Relaxed structures: amorphous SiO2/HfO2 with an oxide layer of 50% Eu and 50% Gd

Each slab has the added oxide between SiO2 below and HfO2 above. Learned potentials melted, quenched and relaxed it. DFT then relaxed only its middle, for up to 12 steps.

A slab (Eu4Gd4Hf24O108Si24), relaxed in r2SCAN:
164
Lattice="10.5 0 0 0 10.5 0 0 0 29" pbc="T T F"
O 7.487 4.775 5.073
O 4.785 4.361 5.182
O 6.222 2.207 5.345
O 2.153 3.563 5.542
O 9.976 4.324 5.506
O 9.567 6.902 5.538
Si 6.265 3.812 5.631
O 0.274 1.742 5.832
Si 8.825 5.439 5.836
O 1.538 8.068 5.758
O 9.984 9.557 5.927
O 6.051 10.086 5.905
O 8.296 1.01 5.999
Si 0.625 3.317 6.076
Si 3.409 4.463 6.065
O 2.889 5.972 6.087
O 4.306 8.141 6.162
Si 6.728 1.001 6.329
Si 10.488 8.053 6.276
Si 9.77 0.587 6.419
Si 2.859 7.511 6.527
Si 5.507 8.925 6.908
O 6.395 3.799 7.252
O 8.242 5.737 7.322
O 6.797 7.999 7.346
O 0.604 3.731 7.63
O 3.838 4.085 7.599
O 0.049 7.833 7.928
O 9.853 0.628 8.026
O 6.477 1.127 7.957
Si 7.15 6.618 8.139
O 2.609 7.785 8.11
O 4.895 9.647 8.227
Si 5.287 4.387 8.261
O 5.663 5.964 8.327
Si 1.295 8.162 8.969
Si 5.806 0.184 9.107
Si 0.824 3.374 9.193
Si 0.142 0.497 9.414
O 1.115 9.707 9.413
O 1.087 1.806 9.508
O 7.633 6.945 9.626
O 5.107 3.781 9.728
O 10.002 3.853 9.943
O 2.025 4.157 9.925
O 7.037 10.073 9.976
O 4.73 0.9 10.097
O 7.54 4.115 10.203
O 1.553 7.353 10.352
O 9.516 0.505 10.574
Si 6.138 3.933 10.963
Si 8.911 4.27 11.014
Si 8.119 7.187 11.143
O 8.982 8.569 11.104
Si 8.274 10.063 11.069
O 9.145 5.901 11.415
Si 4.654 1.661 11.513
Si 2.523 4.093 11.461
O 3.165 5.598 11.649
O 6.096 2.453 11.672
O 3.491 2.798 11.671
Si 2.37 7.063 11.723
O 5.82 5.043 12.006
O 3.642 7.937 12.247
O 7.023 7.369 12.306
O 8.95 3.6 12.462
O 7.739 10.437 12.518
O 1.462 3.869 12.657
O 4.496 0.825 12.844
O 1.241 7.01 12.881
Hf 5.036 6.583 13.002
Gd 10.304 5.231 13.369
O 1.846 10.238 13.412
Eu 7.06 1.789 13.809
Eu 2.267 1.899 14.031
Hf 0.686 8.732 14.023
Gd 4.152 9.645 14.23
O 5.516 7.942 14.322
O 9.559 7.073 14.448
Eu 7.585 8.831 14.373
O 4.182 5.622 14.459
O 9.683 9.801 14.667
O 6.162 3.583 14.768
O 6.319 0.068 14.966
O 9.715 4.464 15.393
O 0.487 2.083 15.466
O 3.355 0.596 15.578
O 8.395 2.061 15.594
O 1.525 8.775 15.699
O 3.302 3.081 15.763
Hf 4.822 4.335 15.856
Si 9.7 2.93 15.998
Hf 9.195 6.282 16.289
O 7.616 7.46 16.523
Eu 0.238 10.472 16.546
Hf 3.749 1.621 17.182
O 0.196 6.866 17.304
O 5.346 2.938 17.414
Gd 7.225 1.538 17.522
O 9.553 3.037 17.607
O 5.252 5.632 17.599
O 8.868 0.008 17.771
O 1.925 0.876 17.799
O 2.368 5.146 17.778
O 5.251 0.374 17.88
O 8.413 5.436 17.977
Hf 3.483 6.681 18.352
Hf 6.816 6.872 18.35
O 4.919 8.046 18.583
Si 0.443 7.129 18.882
O 1.945 7.701 19.006
O 3.198 2.796 19.213
O 7.444 2.985 19.287
Hf 9.067 4.018 19.319
O 9.836 8.133 19.387
O 7.163 8.54 19.357
Gd 5.463 3.989 19.452
Hf 1.956 4.334 19.523
Hf 5.392 9.782 19.54
Hf 8.798 9.764 19.602
Hf 1.781 1.23 19.682
O 0.488 3.003 19.718
O 0.243 5.699 19.774
O 7.055 0.411 20.035
O 3.619 5.599 20.024
O 6.928 5.673 20.004
O 3.6 0.303 20.094
O 0.045 0.357 20.084
O 1.851 4.375 21.701
O 5.353 4.371 21.699
O 8.848 4.373 21.698
O 1.855 9.624 21.705
O 5.349 9.623 21.698
O 8.85 9.622 21.701
O 8.85 1.649 21.895
O 1.851 1.652 21.897
O 5.349 1.651 21.898
O 1.851 6.902 21.895
O 5.351 6.9 21.893
O 8.851 6.901 21.895
Hf 0.1 0.539 22.186
Hf 3.599 0.537 22.187
Hf 7.098 0.538 22.183
Hf 0.1 5.789 22.183
Hf 3.601 5.788 22.181
Hf 7.1 5.788 22.182
Hf 1.85 3.125 23.285
Hf 5.35 3.125 23.286
Hf 8.849 3.126 23.283
Hf 1.852 8.373 23.287
Hf 5.351 8.374 23.283
Hf 8.851 8.374 23.286
O 0.1 1.98 23.71
O 3.598 1.978 23.712
O 7.1 1.979 23.708
O 0.097 4.421 23.657
O 3.601 4.42 23.657
O 7.1 4.422 23.659
O 0.102 7.229 23.71
O 3.602 7.227 23.708
O 7.101 7.229 23.707
O 0.1 9.67 23.661
O 3.604 9.669 23.663
O 7.098 9.671 23.658

A slab (Eu4Gd4Hf24O108Si24), relaxed in r2SCAN:
164
Lattice="10.5 0 0 0 10.5 0 0 0 29" pbc="T T F"
O 8.751 1.072 5.109
O 0.899 1.515 5.226
O 9.747 3.645 5.317
O 7.981 8.925 5.387
O 6.188 0.344 5.587
O 3.649 1.097 5.641
O 9.071 6.394 5.593
Si 9.928 2.061 5.697
Si 7.746 10.481 5.826
O 7.373 4.471 5.965
Si 8.949 4.845 6.098
Si 2.13 1.106 6.224
Si 8.864 7.868 6.268
O 10.311 8.581 6.347
Si 5.07 1.144 6.439
O 5.533 2.681 6.605
O 1.906 10.106 6.801
Si 6.373 3.944 7.116
O 9.815 1.931 7.326
O 8.029 0.079 7.432
O 2.064 2.247 7.358
O 5.334 5.141 7.457
Si 0.784 9.171 7.484
O 9.45 4.824 7.655
O 8.181 7.773 7.753
O 4.922 0.519 7.939
O 1.421 7.861 8.17
Si 9.256 0.728 8.265
O 7.304 3.575 8.41
O 10.433 10.126 8.496
O 3.167 4.187 8.606
Si 4.35 5.271 8.725
Si 2.384 2.801 8.821
O 3.718 6.763 8.805
Si 8.509 4.556 8.962
Si 7.77 7.531 9.287
Si 2.218 7.176 9.404
Si 4.541 0.697 9.498
O 7.904 5.927 9.537
O 3.549 1.964 9.574
O 8.734 1.226 9.668
O 1.126 2.919 9.787
O 6.321 7.958 9.786
O 5.172 4.945 10.1
O 3.653 10.036 10.128
O 9.306 3.921 10.189
O 1.617 5.901 10.223
O 8.854 8.29 10.259
O 5.857 0.77 10.469
O 2.169 8.206 10.619
Si 0.121 3.391 10.954
Si 8.791 1.322 11.251
Si 2.932 9.364 11.405
Si 4.737 4.183 11.483
O 3.183 4.399 11.655
Eu 5.615 7.315 11.709
O 10.145 2.04 11.754
O 7.574 2.216 11.841
O 4.922 2.646 11.832
Si 1.944 5.463 11.815
Si 8.777 8.739 11.806
Si 6.081 1.529 11.898
O 8.532 10.375 11.938
O 0.668 4.44 12.046
O 1.774 10.254 12.165
O 5.818 4.976 12.42
O 4.064 8.762 12.395
O 10.221 8.532 12.481
O 7.596 7.987 12.639
O 2.392 6.468 12.942
Si 0.679 9.612 13.243
O 6.004 0.888 13.351
Si 5.735 5.024 14.105
O 5.417 6.646 14.1
O 10.274 0.066 14.214
O 1.595 8.832 14.293
Gd 8.133 0.951 14.569
O 4.702 3.937 14.591
Gd 3.518 7.83 14.627
Eu 4.193 1.706 14.795
O 7.223 4.972 14.771
Eu 7.442 7.498 15.026
O 4.407 9.892 15.142
O 7.436 9.664 15.475
O 2.333 1.229 15.988
O 5.861 1.495 16.209
O 8.917 2.164 16.166
Gd 1.158 9.873 16.183
O 9.029 6.718 16.316
Eu 8.58 4.432 16.419
O 5.582 7.834 16.487
Hf 5.72 9.93 16.537
O 2.566 8.067 16.63
O 0.135 3.286 17.938
O 4.34 0.328 17.967
O 0.264 0.575 18.023
Gd 2.098 2.077 18.04
O 4.077 3.174 18.009
O 7.428 3.165 18.049
O 0.322 8.474 17.993
O 7.344 0.52 18.141
O 7.4 5.714 18.067
O 0.445 5.908 18.142
O 3.932 6.12 18.211
O 7.504 8.306 18.201
Hf 9.135 1.906 18.303
Hf 2.066 7.143 18.306
Hf 5.704 2.014 18.356
Hf 5.813 7.044 18.353
Hf 9.227 7.211 18.351
O 2.315 8.735 19.517
O 5.444 8.684 19.481
Hf 0.383 4.534 19.644
Hf 3.903 4.574 19.613
Hf 0.403 9.827 19.628
O 2.146 3.562 19.734
Hf 7.415 4.482 19.727
Hf 7.464 9.751 19.67
Hf 3.906 9.986 19.725
O 5.675 3.434 19.894
O 9.137 3.364 19.889
O 9.237 8.678 19.913
O 2.186 0.711 20.027
O 9.142 5.951 20.047
O 5.664 0.742 20.127
O 9.156 0.675 20.052
O 2.163 6.017 20.125
O 5.747 5.953 20.118
O 0.43 4.824 21.759
O 3.922 4.817 21.757
O 7.424 4.818 21.755
O 0.423 10.073 21.754
O 3.924 10.069 21.752
O 7.428 10.067 21.753
O 0.426 2.102 21.945
O 3.925 2.095 21.949
O 7.427 2.094 21.948
O 0.427 7.35 21.948
O 7.427 7.344 21.949
O 3.925 7.343 21.951
Hf 2.173 0.983 22.235
Hf 5.675 0.981 22.236
Hf 9.177 0.982 22.238
Hf 2.175 6.231 22.243
Hf 5.675 6.23 22.24
Hf 9.178 6.233 22.239
Hf 0.427 3.567 23.34
Hf 3.925 3.566 23.34
Hf 7.426 3.566 23.338
Hf 0.427 8.82 23.338
Hf 3.927 8.817 23.337
Hf 7.428 8.817 23.338
O 2.176 4.861 23.719
O 5.674 4.859 23.712
O 9.173 4.859 23.71
O 2.174 10.112 23.707
O 5.675 10.11 23.709
O 9.174 10.11 23.713
O 2.174 2.418 23.764
O 5.676 2.418 23.763
O 9.178 2.418 23.766
O 2.176 7.671 23.767
O 5.676 7.669 23.763
O 9.178 7.668 23.766

A slab (Eu4Gd4Hf24O108Si24), relaxed in r2SCAN:
164
Lattice="10.5 0 0 0 10.5 0 0 0 30" pbc="T T F"
O 8.5 3.417 5.331
O 6.526 1.433 5.849
Si 7.221 2.867 6.25
O 3.839 0.305 6.419
O 5.876 3.805 6.463
Si 9.366 3.855 6.72
Si 5.399 0.698 6.815
O 0.466 3.497 6.94
O 9.153 5.465 6.873
O 6.089 9.77 7.083
O 1.533 9.385 7.27
Si 2.679 0.043 7.567
O 8.234 2.994 7.603
O 3.312 3.668 7.564
O 7.688 7.738 7.661
O 1.906 1.447 7.799
Si 4.943 3.433 7.774
Si 1.785 3.06 7.865
O 5.182 1.82 8.006
Si 8.811 6.591 7.994
O 10.291 7.312 8.186
Si 6.584 8.789 8.251
Si 1.046 8.331 8.449
O 2.461 7.602 8.892
O 5.242 8.067 8.873
O 3.459 9.999 8.913
O 5.672 4.279 8.954
O 8.081 5.749 9.191
O 7.314 9.8 9.3
O 1.367 3.552 9.362
Si 3.756 8.474 9.444
O 0.505 9.265 9.663
Si 6.956 4.788 9.833
O 7.803 3.537 10.368
O 8.104 1.035 10.947
Si 0.926 3.474 10.893
Si 7.602 10.034 10.872
O 10.219 2.413 11.046
O 3.862 8.351 11.036
O 6.323 5.643 11.059
Si 10.411 8.907 11.161
O 8.78 8.996 11.249
Si 8.607 2.499 11.252
O 0.32 4.838 11.471
O 4.841 3.587 11.567
O 0.314 7.397 11.555
O 2.209 2.987 11.842
O 6.338 9.944 11.911
O 4.279 1.127 11.953
O 3.847 5.875 12.042
Si 5.26 5.056 12.126
O 0.465 9.998 12.222
Si 3.785 2.62 12.297
Si 3.733 7.468 12.385
Si 10.455 6.099 12.483
O 8.269 2.864 12.798
Si 5.412 0.398 12.869
O 8.976 6.216 13.071
O 2.54 7.94 13.273
O 5.089 7.591 13.374
O 5.934 4.996 13.597
O 0.966 5.778 13.721
Si 0.366 10.389 13.786
O 6.231 1.318 13.9
O 3.816 2.941 13.886
O 4.49 10.046 13.947
O 9.388 0.671 14.07
O 1.477 0.968 14.24
Si 8.838 2.243 14.155
Eu 1.663 3.672 14.187
O 10.113 3.126 14.628
Gd 7.451 6.577 14.554
Si 4.904 8.613 14.635
O 0.39 9.075 14.771
Gd 5.894 3.454 15.19
Eu 1.891 7.167 15.238
O 6.426 8.675 15.192
O 7.91 2.292 15.489
O 3.739 8.441 15.73
Gd 2.936 0.303 15.884
Gd 6.791 0.246 15.983
O 2.35 5.062 15.957
O 7.226 5.005 16.104
O 2.175 2.59 16.263
O 8.549 7.152 16.457
Eu 10.28 1.86 16.561
O 4.874 0.751 16.817
Eu 9.926 8.819 16.799
Si 2.972 3.873 16.889
O 4.571 4.004 16.916
O 8.699 0.233 17.027
O 1.096 0.138 17.063
O 0.788 7.133 17.317
Hf 8.015 5.781 17.842
O 6.344 6.944 18.335
O 2.531 4.131 18.452
O 9.908 4.746 18.468
O 6.682 1.657 18.64
O 6.628 9.686 18.598
O 3.048 1.567 18.706
O 10.089 1.818 18.709
O 6.639 4.466 18.742
Hf 1.241 5.787 18.72
O 3.163 6.647 18.692
O 3.099 9.59 18.694
Hf 4.859 0.514 18.933
O 10.091 9.662 18.92
Hf 4.928 5.674 18.956
Hf 1.398 0.398 19.125
Hf 8.319 0.482 19.091
O 8.535 7.221 19.531
Hf 6.61 8.262 19.996
Hf 3.137 8.211 20.126
Hf 2.989 2.974 20.209
Hf 6.656 3.067 20.179
Hf 9.998 3.289 20.192
O 1.156 7.154 20.154
Hf 10.015 8.282 20.314
O 4.844 1.954 20.364
O 4.933 7.126 20.392
O 1.29 1.911 20.501
O 8.363 1.909 20.498
O 4.67 4.438 20.54
O 1.254 4.472 20.581
O 4.867 9.63 20.558
O 8.342 4.38 20.717
O 1.402 9.595 20.691
O 8.245 9.583 20.668
O 3.058 3.236 22.293
O 6.554 3.24 22.295
O 10.06 3.244 22.291
O 3.059 8.488 22.284
O 6.559 8.491 22.288
O 10.059 8.493 22.292
O 3.061 0.514 22.486
O 6.561 0.519 22.481
O 10.06 0.519 22.478
O 3.059 5.762 22.48
O 6.56 5.766 22.483
O 10.058 5.77 22.489
Hf 4.809 4.647 22.774
Hf 1.306 4.651 22.775
Hf 8.31 4.654 22.776
Hf 1.309 9.902 22.77
Hf 4.811 9.901 22.77
Hf 8.31 9.902 22.771
Hf 3.06 1.985 23.877
Hf 6.56 1.984 23.876
Hf 10.061 1.986 23.873
Hf 3.06 7.235 23.867
Hf 6.56 7.238 23.871
Hf 10.06 7.24 23.877
O 1.306 3.279 24.249
O 8.312 3.278 24.246
O 1.312 8.53 24.243
O 4.809 8.53 24.242
O 8.309 8.532 24.244
O 1.308 0.836 24.299
O 4.812 0.838 24.298
O 8.311 0.837 24.299
O 4.805 3.28 24.253
O 1.312 6.089 24.3
O 4.809 6.089 24.294
O 8.307 6.09 24.305

A slab (Eu4Gd4Hf24O108Si24), relaxed in r2SCAN:
164
Lattice="10.5 0 0 0 10.5 0 0 0 29" pbc="T T F"
O 1.021 2.878 5.2
O 8.848 3.365 5.18
O 9.662 0.844 5.331
O 8.934 8.699 5.328
O 3.728 3.622 5.366
O 1.872 5.429 5.387
O 8.555 5.945 5.41
O 5.6 1.878 5.668
Si 10.038 2.383 5.72
O 6.349 4.383 5.662
Si 2.183 3.877 5.796
Si 7.954 4.515 5.926
O 3.03 7.819 6.014
Si 5.149 3.364 6.114
Si 9.135 7.288 6.129
Si 8.817 10.15 6.062
O 4.617 9.996 6.183
O 7.244 10.468 6.179
Si 1.817 6.752 6.342
O 0.26 7.228 6.307
Si 5.798 0.552 6.559
Si 4.233 8.568 6.849
O 5.679 7.827 7.044
O 10.024 2.492 7.348
O 2.139 3.711 7.417
O 8.171 4.303 7.542
O 8.223 7.359 7.488
O 9.385 9.998 7.564
O 4.959 3.397 7.742
O 2.187 6.271 7.854
O 5.723 0.973 8.141
Si 6.803 7.678 8.213
Si 9.48 3.697 8.29
O 0.044 4.913 8.392
Si 1.66 4.864 8.449
O 3.749 8.803 8.363
O 1.15 9.013 8.361
Si 10.202 9.527 8.845
Si 5.307 2.351 8.912
O 7.123 9.113 8.947
O 6.32 6.654 9.334
Si 2.517 9.18 9.294
O 2.435 0.261 9.554
O 9.144 3.032 9.709
O 6.53 2.897 9.8
O 4.122 2.192 10.01
O 2.104 4.609 9.968
O 9.5 9.344 10.197
O 7.866 0.791 10.345
Si 7.815 9.679 10.32
Si 7.907 2.399 10.553
O 4.745 4.97 10.633
O 2.339 8.307 10.62
Si 3.435 0.865 10.701
Si 5.638 6.263 10.755
O 4.573 10.34 11.084
O 4.684 7.46 11.425
Si 1.962 4.695 11.609
O 7.362 8.882 11.567
O 6.839 5.934 11.815
O 2.424 1.26 11.895
Si 3.095 7.589 11.873
O 7.709 3.087 11.979
Eu 5.463 3.557 12.127
O 0.495 4.349 12.071
O 2.406 6.182 12.112
O 2.996 3.686 12.441
Gd 5.647 9.346 12.742
O 9.358 1.423 13.095
Si 2.893 2.181 13.159
O 3.096 8.548 13.201
O 4.471 1.879 13.443
Eu 9.561 3.551 13.454
Si 6.928 5.97 13.467
O 6.86 0.193 13.933
O 5.69 4.939 13.904
O 6.58 7.476 13.946
O 8.225 5.257 14.078
O 1.928 1.985 14.402
Hf 8.613 0.766 14.694
Si 3.281 8.663 14.886
O 4.778 9.361 14.928
O 10.193 10.125 15.19
Eu 5.425 1.098 15.455
O 3.281 7.199 15.513
O 10.004 2.285 15.57
O 7.323 2.418 15.675
O 2.501 9.838 15.738
Hf 0.992 0.864 15.824
Gd 6.19 4.364 16.028
Gd 6.441 8.266 15.993
O 4.42 2.922 16.195
O 7.676 10.008 16.442
O 7.259 6.394 16.673
Eu 8.929 2.791 17.532
O 2.245 1.187 17.617
Gd 3.088 6.382 17.58
O 4.809 0.712 17.747
O 10.236 0.817 17.738
O 2.135 4.325 17.673
O 4.698 8.242 17.733
O 4.756 4.798 17.827
O 9.998 4.788 17.79
O 1.889 8.276 17.82
Hf 3.508 2.93 17.953
O 9.474 8.045 18.014
Hf 3.172 9.807 18.072
O 7.374 4.266 18.226
Hf 8.587 6.163 18.183
Hf 8.682 9.977 18.18
O 7.665 1.298 18.66
O 7.011 9.461 19.209
Hf 0.828 4.529 19.345
Hf 5.926 0.838 19.386
Hf 5.879 4.763 19.442
O 1.741 6.322 19.435
Hf 0.615 8.052 19.377
Hf 0.863 1.185 19.463
O 7.04 6.503 19.473
Hf 5.675 8.004 19.493
O 4.948 2.784 19.634
O 1.897 9.934 19.614
O 2.076 2.799 19.653
O 9.98 2.802 19.769
O 4.535 6.324 19.918
O 9.793 6.291 19.916
O 4.522 9.774 19.891
O 9.856 9.846 19.906
O 0.517 1.059 21.518
O 5.769 1.062 21.537
O 0.517 4.554 21.522
O 5.767 4.561 21.537
O 0.517 8.06 21.52
O 5.77 8.056 21.536
O 3.241 1.058 21.725
O 8.488 1.055 21.721
O 3.243 4.555 21.727
O 8.488 4.557 21.715
O 3.244 8.06 21.726
O 8.489 8.055 21.712
Hf 4.359 2.806 22.023
Hf 9.606 2.807 22
Hf 4.36 6.308 22.02
Hf 9.608 6.306 22
Hf 4.358 9.809 22.019
Hf 9.606 9.806 21.999
Hf 1.765 1.056 23.108
Hf 7.024 1.054 23.119
Hf 1.769 4.553 23.11
Hf 7.025 4.556 23.116
Hf 1.768 8.057 23.107
Hf 7.026 8.053 23.114
O 0.474 2.806 23.475
O 2.917 2.804 23.544
O 5.73 2.81 23.496
O 8.173 2.807 23.532
O 0.475 6.307 23.474
O 2.915 6.306 23.536
O 5.729 6.308 23.496
O 8.173 6.306 23.53
O 0.473 9.812 23.473
O 2.914 9.807 23.54
O 5.729 9.809 23.491
O 8.172 9.8 23.533

A slab (Eu4Gd4Hf24O108Si24), relaxed in r2SCAN:
164
Lattice="10.5 0 0 0 10.5 0 0 0 29" pbc="T T F"
O 0.058 4.29 5.014
O 0.013 8.662 5.006
O 9.067 2.102 5.122
O 8.322 10.027 5.085
O 1.52 6.485 5.256
O 8.272 7.332 5.279
O 2.578 8.879 5.346
O 6.614 1.457 5.403
O 2.605 4.09 5.379
O 8.034 4.657 5.476
Si 9.26 3.594 5.683
Si 1.286 8.006 5.734
Si 9.034 8.709 5.655
Si 8.101 0.973 5.758
Si 1.323 4.971 5.753
O 4.821 10.1 5.769
O 4.25 2.17 5.863
O 4.728 7.453 5.9
O 4.949 4.838 6.201
Si 3.943 8.838 6.196
Si 5.319 1.043 6.259
Si 3.852 3.66 6.291
Si 8.076 6.075 6.283
Si 5.199 6.271 6.906
O 6.773 6.34 7.167
O 9.481 3.463 7.3
O 1.049 8.034 7.347
O 9.126 8.83 7.28
O 8.233 0.871 7.381
O 1.112 4.947 7.381
O 9.29 6.03 7.365
O 5.707 0.946 7.849
O 3.565 8.89 7.775
O 3.523 3.583 7.851
Si 10.117 4.784 8.004
Si 10.39 8.672 8.282
O 4.507 6.543 8.353
Si 7.152 0.854 8.6
O 1.491 1.993 8.628
O 0.361 10.119 8.767
Si 3.826 7.858 8.988
Si 2.739 3.074 9.164
O 7.495 2.154 9.493
O 9.827 7.769 9.515
Si 0.774 0.911 9.6
O 10.128 4.725 9.586
O 7.07 10.076 9.58
O 2.469 7.318 9.682
O 2.241 4.494 9.846
O 4.838 8.581 10.035
O 9.982 1.584 10.296
O 3.644 2.393 10.298
Si 6.296 9.035 10.546
Si 2.33 5.933 10.572
O 7.308 7.783 10.643
Si 8.555 2.19 10.716
O 1.692 0.378 10.835
Si 8.917 7.624 10.859
Si 10.041 4.903 11.213
O 8.698 3.708 11.304
O 0.92 6.119 11.377
O 3.598 6.03 11.547
O 9.04 6.166 11.613
O 7.925 1.346 11.945
O 9.465 8.723 11.895
O 6.035 9.66 12.056
O 0.372 4.004 12.344
Si 1.991 0.384 12.408
Eu 4.169 2.726 12.395
O 5.787 4.412 12.488
O 3.567 10.444 12.597
O 1.928 1.951 12.992
Si 4.814 9.478 13.133
Gd 7.457 3.174 13.247
Hf 4.622 5.79 13.205
Gd 0.618 7.724 13.246
O 0.961 10.01 13.249
O 4.588 7.897 13.426
Eu 9.026 10.368 13.379
Si 0.663 2.951 13.52
O 3.297 4.389 13.617
O 9.844 2.025 13.78
O 5.643 2.085 14.061
O 5.104 10.002 14.649
O 9.757 8.593 14.66
O 2.141 7.968 14.884
O 0.9 3.608 14.971
O 7.891 0.835 15.123
O 7.784 4.028 15.178
O 4.992 5.641 15.308
Hf 6.045 1.031 15.761
Eu 2.882 4.373 15.848
Eu 4.112 8.255 15.93
Gd 9.369 2.46 16.045
Gd 0.769 9.279 16.112
Hf 6.245 4.363 16.409
O 0.61 0.991 16.63
O 4.697 2.684 16.633
O 7.247 2.417 17.109
O 2.768 9.566 17.149
O 5.853 9.876 17.11
O 2.026 5.901 17.207
O 7.3 5.538 17.444
O 2.064 3.248 17.655
O 4.612 4.929 17.952
O 10.136 3.3 18.227
O 0.512 8.641 18.257
O 9.266 0.809 18.424
Hf 0.896 1.681 18.444
O 4.307 8.043 18.433
Hf 1.022 4.975 18.545
O 9.976 6.123 18.514
Hf 3.961 2.908 18.583
O 8.108 8.368 18.612
Hf 6.196 9.019 18.854
Hf 2.444 9.052 19.003
Hf 7.678 2.237 19.055
Hf 8.145 6.187 19.071
O 2.87 1.363 19.251
Hf 9.57 9.589 19.28
O 5.757 2.825 19.359
Hf 4.338 6.219 19.376
O 6.225 6.998 19.542
O 6.842 0.304 19.575
O 2.799 4.391 19.828
O 0.958 10.42 19.802
O 7.796 4.226 19.899
O 2.451 7.134 19.925
O 8.565 1.649 20.851
O 0.67 2.175 20.921
O 3.495 9.64 20.882
O 0.48 5.371 21.046
O 8.638 6.422 21.169
O 8.81 9.253 21.224
O 5.221 5.636 21.285
O 6.125 9.011 21.366
Hf 1.728 3.805 21.53
Hf 7.155 0.356 21.633
Hf 2.014 0.46 21.566
Hf 6.713 4.118 21.551
O 6.018 2.196 21.706
Hf 1.62 7.067 21.788
O 1.162 9.036 21.902
O 3.041 2.356 22.057
Hf 7.292 7.54 22.313
Hf 9.712 2.041 22.476
O 2.656 5.262 22.537
O 8.346 3.536 22.598
Hf 9.501 5.349 22.693
Hf 4.5 9.176 22.769
Hf 9.885 9.32 22.935
O 7.223 5.612 23
O 3.204 7.59 22.995
O 8.535 0.498 23.142
O 0.533 0.592 23.087
Hf 4.627 1.946 23.139
O 0.308 3.729 23.119
Hf 4.511 5.849 23.1
O 0.084 7.009 23.179
O 3.305 0.238 23.299
O 5.819 0.257 23.259
O 5.589 7.562 23.532
O 4.958 3.897 23.614
O 8.351 8.298 23.706

A slab (Eu4Gd4Hf24O108Si24), relaxed in r2SCAN:
164
Lattice="10.5 0 0 0 10.5 0 0 0 29" pbc="T T F"
O 4.976 3.59 5.209
O 7.311 4.863 5.26
O 5.118 6.359 5.269
O 6.064 8.851 5.321
O 5.819 0.955 5.41
O 8.28 0.032 5.542
O 8.697 2.614 5.515
O 0.345 1.408 5.588
O 3.318 1.573 5.687
Si 5.746 4.946 5.725
O 3.46 8.271 5.924
Si 6.719 10.214 5.946
Si 4.845 2.131 5.961
O 9.864 5.05 6.018
Si 5.002 7.804 5.999
Si 9.296 1.217 6.091
Si 8.514 4.124 6.073
Si 1.825 1.175 6.265
O 1.703 10.051 6.271
O 1.164 7.209 6.476
Si 2.095 8.552 6.751
Si 0.31 5.913 7.05
O 5.679 4.941 7.358
O 5.481 2.404 7.471
O 1.847 2.175 7.553
O 7.958 3.794 7.569
O 5.318 7.782 7.599
O 6.62 9.999 7.583
O 9.252 0.925 7.721
O 1.253 4.799 7.782
Si 6.4 3.652 8.042
O 9.771 6.56 8.075
O 2.117 8.838 8.349
Si 1.799 3.466 8.531
Si 5.643 9.071 8.532
O 8.858 8.914 8.749
O 4.357 10.012 8.85
Si 8.784 0.068 9.027
O 3.253 3.879 9.172
Si 9.087 7.388 9.256
Si 2.905 9.688 9.462
O 6.542 3.251 9.623
O 2.126 0.583 9.718
O 7.463 0.69 9.741
O 0.792 2.914 9.702
O 7.765 6.591 9.765
O 5.088 5.877 9.937
O 2.339 6.171 9.966
O 6.058 8.425 9.952
O 10 0.504 10.123
Si 3.591 5.192 10.156
Si 0.869 1.394 10.263
Si 6.287 6.87 10.468
O 10.187 7.486 10.486
Si 6.783 1.955 10.638
O 3.028 8.936 10.88
O 5.402 1.549 11.383
O 3.51 4.73 11.733
Eu 1.091 5.87 11.729
O 7.875 2.194 11.819
O 8.625 9.194 11.844
O 0.997 1.531 11.882
Si 9.927 8.256 11.941
O 6.339 6.802 12.083
O 0.822 9.116 12.271
Si 2.438 8.721 12.367
Gd 9.26 0.76 12.547
O 0.512 4.06 12.628
O 2.578 7.194 12.87
O 9.735 7.079 12.982
Si 1.07 2.669 13.104
Eu 4.598 1.547 13.391
O 3.344 9.66 13.363
Gd 4.349 5.695 13.481
Eu 7.423 8.203 13.639
O 2.537 2.745 13.767
O 10.461 1.966 14.065
O 5.697 10.163 14.223
O 5.162 7.644 14.322
O 8.925 9.942 14.375
Si 4.492 9.114 14.512
O 5.024 3.534 14.559
O 3.069 5.368 15.371
O 8.438 7.526 15.598
O 3.348 1.271 15.708
O 8.477 4.674 15.67
Hf 3.083 3.344 15.785
O 3.642 9.057 15.877
Gd 9.81 2.749 15.992
Hf 9.83 9.365 15.988
O 7.675 1.836 16.146
O 1.103 8.584 16.207
Eu 6.436 3.698 16.303
Si 8.404 6.124 16.42
O 0.408 0.542 16.541
Gd 2.672 7.129 16.803
Hf 2.359 10.479 16.821
O 1.373 3.239 16.887
O 6.923 5.959 17.201
O 4.415 3.386 17.293
O 9.63 6.193 17.469
O 8.687 9.747 17.607
Hf 7.223 0.734 17.753
O 5.688 10.065 17.827
O 9.572 2.67 18.204
O 4.347 6.329 18.263
O 2.926 9.152 18.341
O 2.815 1.4 18.49
O 6.641 2.623 18.513
O 1.595 6.311 18.756
Hf 1.11 2.577 18.918
Hf 6.417 6.254 19.13
Hf 4.437 2.692 19.177
Hf 4.495 9.645 19.348
Hf 9.908 6.157 19.385
O 8.01 7.6 19.409
O 2.718 3.802 19.517
O 7.997 4.908 19.532
O 8.036 0.731 19.624
Hf 8.971 9.343 19.584
Hf 8.385 2.917 19.691
Hf 3.191 5.708 19.686
O 5.131 0.971 20.007
O 0.31 1.087 19.979
O 0.087 4.295 19.971
O 5.257 4.586 19.953
O 5.403 7.945 19.979
O 10.492 8.066 19.959
O 4.087 2.706 21.582
O 9.338 2.702 21.581
O 4.09 6.199 21.577
O 9.337 6.204 21.577
O 4.087 9.715 21.574
O 9.336 9.714 21.573
O 1.363 2.704 21.781
O 6.613 2.701 21.771
O 1.36 6.201 21.774
O 6.611 6.197 21.778
O 1.36 9.706 21.771
O 6.609 9.7 21.774
Hf 0.244 0.954 22.066
Hf 5.494 0.951 22.063
Hf 5.494 4.447 22.068
Hf 0.246 4.451 22.069
Hf 5.5 7.949 22.064
Hf 0.247 7.954 22.061
Hf 2.831 2.702 23.168
Hf 8.078 2.698 23.164
Hf 2.832 6.201 23.16
Hf 8.082 6.198 23.163
Hf 2.831 9.706 23.158
Hf 8.082 9.703 23.16
O 4.12 0.954 23.537
O 9.369 0.951 23.538
O 4.122 4.453 23.541
O 9.37 4.453 23.537
O 4.124 7.955 23.53
O 9.374 7.955 23.53
O 1.678 0.951 23.592
O 6.927 0.951 23.589
O 6.93 4.447 23.593
O 1.682 4.455 23.595
O 6.935 7.949 23.589
O 1.685 7.954 23.583
